Relaxed surfaces of RhZr2Te6 (P-3m1)

Miller indices refer to the conventional cell with roughly a = 3.9 Å, c = 18.9 Å. A slab's termination, or an adsorbate's site, needn't be the most stable one. Unless it was free, the lattice is the bulk crystal's, which may come from another functional.

A (0001) slab (1 Rh, 6 Te and 2 Zr atoms), relaxed in r2SCAN:
9
Lattice="4.007 0 0 -2.0035 3.4702 0 0 0 30.8346" pbc="T T F"
Te 2.004 1.157 7.488
Zr 0 0 9.246
Te 0 2.313 11.025
Te 2.004 1.157 14.117
Rh 0 0 15.417
Te 0 2.313 16.718
Te 2.004 1.157 19.81
Zr 0 0 21.588
Te 0 2.313 23.346
